Relaxed structures: amorphous Hf51Ba28Ti21 oxide

A learned potential made each cell by melting and quenching, and DFT then relaxed it at 0 K.

A cell of the glass, with its volume free (Ba10Hf19O64Ti8), relaxed in r2SCAN+rVV10:
101
Lattice="11.4309 0 0 0 11.4309 0 0 0 11.4309" pbc="T T T"
Ti 1.91 0.262 0.095
O 1.517 2.025 0.353
O 5.911 7.303 0.425
O 11.33 11.386 0.379
Hf 0.263 3.736 0.629
O 4.07 5.64 0.575
O 8.597 0.337 0.734
Ba 3.939 3.068 0.73
O 9.287 6.753 0.674
Ti 9.815 10.394 0.691
Hf 6.364 9.169 0.774
O 0.216 5.61 1.111
O 4.38 9.125 1.417
O 8.299 9.149 1.49
Hf 7.058 1.129 1.719
Ti 4.105 7.182 1.655
O 10.842 9.107 1.672
O 7.764 3.027 1.803
O 2.447 11.137 1.789
Ba 7.114 5.459 1.92
Ti 9.573 7.766 2.037
O 10.472 2.932 2.109
O 2.27 7.237 2.107
O 6.264 10.69 2.147
O 1.702 3.903 2.295
O 5.153 1.437 2.663
Hf 4.281 10.841 2.714
Hf 1.169 5.725 2.94
O 5.094 6.739 2.993
Ba 0.941 1.395 3.16
Ti 9.008 2.819 3.22
O 10.992 7.029 3.271
O 8.186 1.192 3.515
O 8.418 7.278 3.549
O 4.699 9.571 4.127
O 4.449 3.782 4.156
O 8.521 4.335 4.222
Ba 1.168 8.978 4.305
Ba 7.585 9.798 4.283
O 3.556 0.464 4.478
O 2.43 5.96 4.554
Hf 5.059 1.93 4.653
O 11.266 4.984 4.764
Hf 9.704 6.419 4.84
O 11.304 11.207 4.845
O 10.12 2.513 5.156
O 1.658 2.794 5.226
Hf 3.028 4.334 5.419
Ba 5.085 7.022 5.453
O 5.91 0.271 5.588
O 10.384 8.077 5.817
O 6.611 2.77 5.94
Ti 0.058 3.651 5.975
Hf 4.304 10.324 6.042
O 3.206 8.661 6.097
O 8.597 10.987 6.199
Hf 10.301 0.578 6.273
Hf 8.457 3.77 6.34
O 4.02 2.479 6.432
O 8.689 5.78 6.414
O 6.125 9.109 6.444
Hf 2.269 1.587 6.961
O 4.158 5.011 6.989
O 2.617 11.148 6.967
Hf 7.217 0.75 7.058
O 0.263 1.856 7.144
O 1.506 4.464 7.137
O 8.785 1.927 7.345
O 10.374 4.026 7.497
Ti 10.202 8.746 7.551
Hf 5.467 3.524 7.689
O 10.86 10.548 7.792
O 7.284 4.198 7.99
O 8.52 8.469 8.134
O 4.773 10.344 8.205
Ba 2.51 8.843 8.436
Hf 6.607 9.128 8.372
O 5.782 1.704 8.454
O 11.24 7.802 8.6
O 2.22 2.478 8.73
O 7.287 11.116 8.721
Hf 2.724 4.777 8.786
Hf 0.136 3.07 8.949
O 6.069 7.295 8.979
Ba 8.756 6.068 9.298
O 10.75 1.318 9.525
O 4.538 4.134 9.451
O 3.208 6.543 9.472
Ti 11.085 11.002 9.685
Hf 5.332 0.208 9.786
O 1.377 10.525 10.024
Ba 8.183 2.44 10.162
O 1.323 4.391 10.171
Hf 5.273 6.013 10.335
O 6.069 9.825 10.428
O 9.852 9.815 10.397
O 10.361 3.73 10.489
O 3.583 0.431 10.752
O 6.831 4.921 10.754
Ba 0.713 7.553 11.194
O 6.117 1.323 11.333

A cell of the glass, with its volume free (Ba11Hf19O65Ti8), relaxed in r2SCAN+rVV10:
103
Lattice="11.4385 0 0 0 11.4385 0 0 0 11.4385" pbc="T T T"
Ba 4.051 0.83 0.065
O 9.564 9.282 0.095
O 2.119 2.695 0.177
Hf 7.148 2.696 0.233
Ba 3.701 5.097 0.163
O 2.144 10.348 0.264
O 9.081 2.133 0.408
O 8.072 4.59 0.444
Hf 8.821 11.315 0.387
O 4.968 9.705 0.553
O 10.546 6.451 0.842
Hf 8.775 7.599 0.922
Hf 3.031 8.698 0.868
Hf 10.054 4.03 1.078
O 2.505 6.781 1.694
O 11.138 2.439 1.754
Ti 1.593 3.041 1.833
Ti 0.706 7.004 1.818
O 7.593 10.343 1.843
O 6.257 2.549 1.992
O 0.553 4.755 1.999
O 9.667 0.142 2.305
O 7.401 7.113 2.284
O 4.695 0.164 2.449
O 1.019 8.77 2.51
Hf 5.704 9.903 2.484
O 3.16 3.668 2.631
O 9.598 8.249 2.676
O 3.902 8.89 2.713
O 9.373 4.635 2.827
O 1.614 1.656 3.126
Ba 6.775 4.833 3.271
Hf 11.01 1.204 3.435
Hf 5.745 1.547 3.682
O 0.202 6.791 3.686
Ti 8.47 11.018 3.673
Ti 8.028 7.93 3.882
Hf 11.004 4.86 3.981
Hf 11.01 8.859 4.007
Ba 2.65 10.929 4.046
O 6.378 8.681 4.078
O 6.658 11.257 4.13
Ba 2.961 7.053 4.348
O 0.085 10.78 4.281
O 10.688 2.854 4.481
Hf 2.927 3.175 4.648
O 9.243 0.761 4.73
O 6.785 2.832 4.665
O 4.376 4.887 4.686
O 8.993 9.522 4.659
O 1.368 4.413 4.85
O 4.157 1.561 4.856
O 8.581 6.748 5.119
O 1.568 1.799 5.723
O 11.227 8.247 5.949
O 10.524 4.924 5.967
Hf 0.167 3.014 6.367
O 5.534 6.865 6.436
O 3.331 10.034 6.357
Ti 4.509 5.123 6.477
Ba 5.832 9.642 6.458
Ba 8.07 2.713 6.681
O 3.393 3.652 6.666
Hf 10.101 6.71 6.799
O 2.967 6.283 6.956
Ba 10.022 10.806 6.954
O 6.098 4.486 7.302
O 10.431 1.843 7.387
O 7.322 0.197 7.496
Ba 3.162 1.021 7.527
O 8.678 7.993 7.612
Hf 6.937 6.523 7.768
Ba 1.929 8.658 7.821
O 8.722 5.417 7.875
O 1.129 3.404 8.1
O 0.174 6.306 8.143
Hf 2.115 5.06 8.314
O 5.443 1.834 8.738
O 6.534 8.265 8.791
O 3.953 4.528 9.022
Ti 6.686 0.359 9.145
Ti 5.606 3.688 9.106
O 1.049 10.851 9.076
O 10.801 8.597 9.358
O 5.356 10.527 9.376
O 7.638 3.088 9.51
O 6.561 5.571 9.543
Hf 8.598 8.739 9.558
O 8.409 10.748 9.681
Hf 8.485 4.884 9.842
Ba 11.386 2.058 9.944
O 1.651 5.693 10.149
Hf 11.305 6.644 10.208
O 9.074 6.856 10.309
Ti 5.54 8.849 10.384
O 10.446 4.563 10.477
O 4.012 7.855 10.625
Hf 0.35 9.969 10.702
O 5.379 3.356 10.921
O 6.924 0.747 11.12
O 7.178 8.404 11.173
O 10.75 0.067 11.267
O 0.987 7.99 11.399

A cell of the glass, with its volume free (Ba10Hf19O64Ti8), relaxed in r2SCAN+rVV10:
101
Lattice="11.5475 0 0 0 11.5475 0 0 0 11.5475" pbc="T T T"
O 2.296 8.421 0.341
O 6.588 0.311 0.382
O 9.536 6.163 0.531
O 7.039 5.152 0.604
O 11.35 3.637 0.711
Ba 3.951 10.403 0.747
O 3.398 1.486 1.138
O 10.962 8.274 1.157
Ti 1.072 7.826 1.544
Hf 6.262 3.609 1.606
O 7.718 2.226 1.658
O 1.4 6.033 1.757
Hf 8.223 5.964 2.047
O 4.791 7.587 1.989
O 4.324 4.229 2.101
O 0.321 11.033 2.126
Ti 6.713 0.623 2.215
O 7.731 7.827 2.209
Hf 0.214 4.586 2.439
O 5.889 10.445 2.394
Hf 3.518 2.604 2.771
O 1.61 3.249 2.907
Ba 9.663 9.519 2.919
O 5.48 1.844 2.961
O 9.917 5.32 3.041
Hf 6.094 8.618 3.03
O 7.096 4.633 3.111
O 1.31 8.526 3.23
O 7.967 0.088 3.476
Ba 3.659 6.081 3.835
Hf 1.344 10.775 3.76
O 3.283 10.455 3.901
Ba 8.715 2.622 4.122
O 11.097 3.626 4.408
O 0.907 5.827 4.544
O 1.318 0.987 4.745
O 5.1 8.072 4.718
O 7.56 8.814 4.661
O 3.317 3.215 4.826
O 10.298 7.538 4.796
Hf 1.313 2.893 5.09
Hf 10.385 5.489 5.171
Hf 0.903 7.82 5.189
O 0.704 9.842 5.389
O 9.589 10.384 5.447
Hf 7.62 10.898 5.396
O 5.633 10.621 5.466
O 8.604 4.697 5.627
Hf 3.882 9.579 5.63
O 2.772 7.794 5.815
O 7.597 1.221 6.061
Hf 6.541 7.978 6.242
Ba 4.837 1.605 6.303
O 6.003 6.026 6.363
Hf 9.649 8.683 6.493
O 0.981 2.768 7.046
O 8.332 7.098 6.976
O 11.471 7.673 7
O 11.002 5.044 7.06
O 10.019 1.799 7.186
O 7.708 9.562 7.178
O 3.404 10.856 7.159
Hf 7.617 5.154 7.285
O 5.035 8.696 7.374
Ba 0.522 11.483 7.421
O 6.569 3.29 7.473
Ba 3.758 5.803 7.58
Hf 8.104 1.851 7.918
Ti 10.908 3.237 7.979
O 6.103 0.443 8.2
O 10.152 9.665 8.166
O 8.94 3.804 8.277
Hf 0.022 6.439 8.628
Hf 4.745 10.308 8.619
O 2.039 7.101 8.777
O 4.13 3.101 8.854
O 6.178 5.304 9.1
Hf 8.425 9.882 9.148
Ti 5.812 3.557 9.315
O 8.53 0.271 9.366
O 0.392 4.589 9.367
O 9.705 6.631 9.421
O 10.893 2.379 9.653
O 1.165 10.106 9.656
O 7.169 2.284 9.815
O 6.475 10.063 9.819
O 3.759 9.121 9.874
Ti 1.947 8.581 9.981
Ti 6.501 0.475 10.126
O 4.512 0.42 10.163
O 0.28 7.51 10.427
O 1.617 1.645 10.482
Ti 0.816 3.344 10.701
Hf 3.527 2.199 10.766
Ba 9.055 4.019 10.805
O 9.17 9.161 10.854
Ti 10.068 7.552 11.02
O 2.498 3.98 11.071
O 5.268 3.327 11.225
Ba 11.22 11.498 11.212
Ba 4.232 6.073 11.534

A cell of the glass, with its volume free (Ba11Hf19O63Ti7), relaxed in r2SCAN+rVV10:
100
Lattice="11.41 0 0 0 11.41 0 0 0 11.41" pbc="T T T"
O 10.526 2.98 0.157
O 6.049 5.895 0.293
O 5.878 2.498 0.614
O 8.856 5.816 0.59
O 8.878 11.045 0.557
O 0.151 11.092 0.742
O 9.171 8.336 0.759
O 6.226 8.572 0.844
O 1.691 1.856 0.921
O 1.471 4.625 0.912
O 2.817 7.453 0.861
O 2.981 10.785 1.007
Ti 10.398 6.957 1.163
Hf 1.711 9.1 1.157
Ba 3.724 3.269 1.716
O 8.736 2.928 1.913
Hf 9.863 9.949 1.948
O 11.316 8.504 2.031
Ti 6.963 2.557 2.05
Hf 1.305 0.458 2.492
Hf 8.613 4.874 2.536
Ba 5.019 6.614 2.483
O 10.448 5.875 2.619
O 6.635 4.213 2.726
O 7.718 6.689 2.928
O 1.795 9.982 3.034
Ba 5.129 10.615 2.968
O 6.74 1.17 3.11
O 3.311 1.072 3.24
O 10.775 11.256 3.164
O 8.88 9.225 3.632
Ba 0.811 4.525 3.802
O 3.32 5.128 3.836
O 0.97 1.897 3.943
Ba 9.025 1.44 4.305
Ti 7.844 7.838 4.254
O 6.059 8.273 4.286
O 9.29 4.143 4.368
Hf 2.669 1.459 5.049
Ba 0.078 9.243 5.019
O 3.993 9.678 5.29
O 5.565 4.113 5.564
O 6.821 10.854 5.561
Hf 3.808 4.936 5.723
O 8.577 6.881 5.672
O 2.675 3.216 5.921
O 1.571 0.042 5.969
O 11.226 5.917 5.952
Ti 5.189 8.555 5.982
Hf 9.444 5.055 6.087
O 4.256 6.966 6.128
O 9.654 11.146 6.098
O 4.255 0.683 6.252
O 7.233 2.111 6.293
Ti 6.164 0.745 6.711
Ti 8.257 10.192 6.672
O 6.903 8.542 6.84
O 2.229 5.575 7.028
Hf 3 10.448 7.042
O 1.757 8.81 7.164
Hf 6.327 3.707 7.339
O 9.379 8.88 7.349
O 10.525 3.801 7.398
O 7.832 5.046 7.394
Ba 11.15 1.19 7.56
Hf 2.989 7.325 7.82
O 4.339 9.021 7.79
O 4.684 4.782 7.924
Hf 0.354 5.432 7.89
Hf 8.142 7.316 7.904
O 7.43 11.191 8.016
O 5.526 1.865 8.187
O 9.967 6.374 8.36
Ba 2.995 2.835 8.541
O 2.498 0.009 8.699
O 1.376 6.842 9.037
Ba 11.101 8.76 9.328
O 6.907 6.626 9.416
O 10.05 11.194 9.491
O 6.433 3.73 9.575
O 3.826 6.903 9.646
O 0.941 4.353 9.683
O 8.137 8.723 9.731
Ba 8.925 4.234 9.901
Hf 5.27 5.378 9.948
Hf 8.055 10.738 9.977
O 0.644 1.571 10.054
Hf 5.935 1.712 10.219
O 8.275 1.542 10.269
O 3.902 1.391 10.518
Ba 4.537 9.29 10.478
O 6.22 11.175 10.52
O 1.758 9.622 10.599
Hf 2.172 0.288 10.741
O 3.577 4.545 10.728
Hf 2.128 6.053 10.849
Hf 10.197 0.987 11.09
Ti 0.831 3.256 11.271
O 0.245 6.894 11.321
Hf 7.468 7.395 11.359

A cell of the glass, with its volume free (Ba10Hf19O64Ti8), relaxed in r2SCAN+rVV10:
101
Lattice="11.4953 0 0 0 11.4953 0 0 0 11.4953" pbc="T T T"
O 9.606 1.732 0.177
O 0.875 4.905 0.27
Hf 8.252 3.36 0.375
O 9.567 9.915 0.472
O 6.984 4.921 0.61
Ba 3.033 9.755 0.714
O 7.396 11.283 0.69
O 1.107 11.415 0.754
O 9.858 4.636 0.887
O 4.685 0.603 1.162
O 2.848 7.153 1.19
Hf 7.74 9.366 1.479
O 7.859 7.329 1.618
Hf 11.426 4.545 2.087
Ba 2.541 1.749 2.303
O 8.09 2.699 2.282
Ba 5.584 6.256 2.328
Ba 10.395 0.365 2.386
O 5.88 9.448 2.369
O 0.141 2.602 2.47
O 0.093 6.514 2.606
Ti 1.615 7.462 2.611
O 1.157 9.115 2.714
Ti 5.155 11.146 2.709
O 8.637 9.853 3.333
O 3.548 10.773 3.328
O 1.514 4.31 3.749
O 10.12 4.42 3.754
Ti 8.448 3.367 3.874
Ba 9.287 6.879 3.875
O 5.813 0.682 3.998
O 7.396 5.02 4.006
O 4.416 4.724 4.086
O 2.67 7.143 4.113
Hf 11.47 2.905 4.641
Ti 2.783 5.334 4.609
O 9.674 2.076 4.667
O 1.064 1.243 4.752
O 7.179 2.807 5.136
Ba 1.451 9.981 5.174
Hf 8.633 9.901 5.351
Hf 5.996 4.521 5.46
O 10.319 8.768 5.564
Ba 5.042 9.034 5.606
Hf 5.939 1.311 5.902
O 7.574 8.389 5.939
O 5.776 6.529 5.957
O 7.108 11.076 6.196
O 4.898 3.015 6.34
O 2.613 5.149 6.327
O 0.19 3.822 6.464
O 4.401 0.224 6.738
O 9.114 6.475 6.677
O 9.53 11.159 6.719
Ba 2.523 2.051 6.833
Ti 7.323 6.689 7.088
O 1.014 7.191 7.137
O 7.069 4.812 7.21
O 3.011 9.437 7.348
Hf 10.534 7.8 7.38
O 7.093 1.768 7.623
Ba 9.295 3.559 7.708
O 0.409 9.537 7.703
Hf 1.13 5.161 7.787
Ti 7.893 0.222 7.873
O 5.61 9.467 8.05
Hf 10.913 11.19 8.205
O 0.83 0.967 8.531
O 2.602 3.839 8.55
Hf 4.14 10.768 8.543
O 10.826 6.149 8.62
Hf 1.897 8.371 8.647
O 9.357 0.97 8.866
O 7.092 7.029 8.921
O 9.706 8.991 8.872
Ba 5.447 3.629 9.037
O 4.636 1.1 9.407
O 0.137 3.949 9.397
O 2.035 6.256 9.425
O 7.31 11.182 9.539
O 3.696 8.158 9.723
Hf 5.802 8.497 9.771
O 2.381 10.617 9.777
O 8.739 4.726 10.153
O 10.917 10.94 10.215
Hf 1.937 3.723 10.395
O 0.658 8.478 10.366
Ti 1.217 0.344 10.508
Hf 10.65 5.358 10.512
O 5.023 10.232 10.516
Ti 10.423 8.86 10.573
Hf 8.95 0.153 10.788
O 6.972 2.231 10.784
Hf 3.433 6.47 10.907
Hf 5.818 0.565 10.965
O 2.081 1.911 11.026
O 9.743 7.156 11.021
O 7.335 8.647 11.046
O 3.68 4.52 11.074
Hf 7.706 6.532 11.146
O 5.448 6.807 11.051

A cell of the glass, with its volume free (Ba10Hf19O64Ti8), relaxed in r2SCAN+rVV10:
101
Lattice="11.3635 0 0 0 11.3635 0 0 0 11.3635" pbc="T T T"
Ti 1.462 0.352 0.079
Ti 10.928 9.001 0.312
Ba 4.947 11.292 0.315
Hf 5.423 3.952 0.432
Hf 7.928 1.714 0.454
Hf 3.944 6.896 0.582
O 9.996 1.056 0.688
O 6.082 2.177 1.006
O 3.545 3.02 1.036
Hf 10.789 3.029 1.066
O 1.22 4.127 1.306
O 0.564 10.453 1.292
O 7.418 11.339 1.322
O 2.655 0.594 1.413
O 9.481 9.913 1.442
O 10.156 5.156 1.533
Hf 0.619 6.219 1.487
O 7.023 4.856 1.564
O 8.84 2.945 1.814
O 4.512 5.223 1.834
O 2.399 7.101 1.885
O 10.894 7.918 2.091
Ti 10.503 0.033 2.25
O 5.266 7.649 2.158
O 0.39 1.677 2.437
Ti 6.044 6.079 2.644
Hf 2.362 2.421 2.691
Hf 8.683 4.651 2.911
Ba 2.382 9.736 2.909
Ba 7.221 9.479 3.025
O 4.893 10.775 3.178
O 7.821 6.565 3.263
O 4.45 2.539 3.468
O 0.513 6.125 3.573
O 9.312 0.415 3.68
O 11.12 10.061 3.691
O 10.274 3.909 3.968
O 2.665 0.87 4.099
Hf 10.801 7.906 4.069
Ti 4.515 0.742 4.228
O 1.873 3.722 4.213
Ba 3.086 6.298 4.298
O 5.472 5.475 4.353
O 7.584 3.929 4.501
Hf 5.653 3.447 4.753
O 1.244 8.34 4.795
O 6.3 1.421 4.945
O 9.157 8.851 4.862
Ti 9.905 10.634 5.021
Hf 0.306 4.72 5.058
O 10.121 6.298 5.543
Ba 9.254 2.303 5.6
Ba 7.314 6.831 5.839
O 4.396 0.123 6.086
O 11.048 0.122 6.106
O 3.654 8.274 6.102
O 4.435 3.264 6.325
O 8.389 11.207 6.256
Ba 1.917 1.449 6.506
Hf 6.54 0.297 6.595
O 0.093 3.457 6.631
O 1.397 6.173 6.623
O 6.12 9.62 6.644
Hf 1.578 8.344 6.744
Ti 4.27 9.763 6.904
O 11.034 8.494 7.3
Hf 10.184 6.693 7.526
O 2.269 10.145 7.463
O 6.628 1.86 7.832
O 6.638 4.632 7.863
O 9.26 4.647 8.03
O 3.944 5.685 8.012
Hf 4.836 3.99 8.131
O 8.467 7.301 8.147
O 9.645 2.107 8.382
Ba 10.068 10.777 8.499
Hf 7.923 3.185 8.645
Hf 10.959 3.66 8.661
Hf 2.037 5.836 8.651
O 2.121 7.811 8.715
O 4.506 9.758 8.72
O 1.737 3.733 8.894
O 11.335 5.741 8.899
Ba 6.056 7.757 9.167
Hf 2.601 9.602 9.558
O 4.327 3.41 10.015
O 2.786 0.186 10.174
O 7.985 0.303 10.216
O 0.723 10.042 10.323
O 7.372 3.391 10.502
O 9.528 9.081 10.47
O 10.298 3.706 10.59
O 2.526 5.658 10.76
Ba 8.921 6.028 10.778
Hf 2.377 3.603 10.913
O 5.41 5.943 10.865
O 0.962 2.09 11.037
O 3.588 8.698 11.093
O 0.085 7.291 11.2
O 6.825 9.065 11.276
Ti 8.181 10.181 11.331
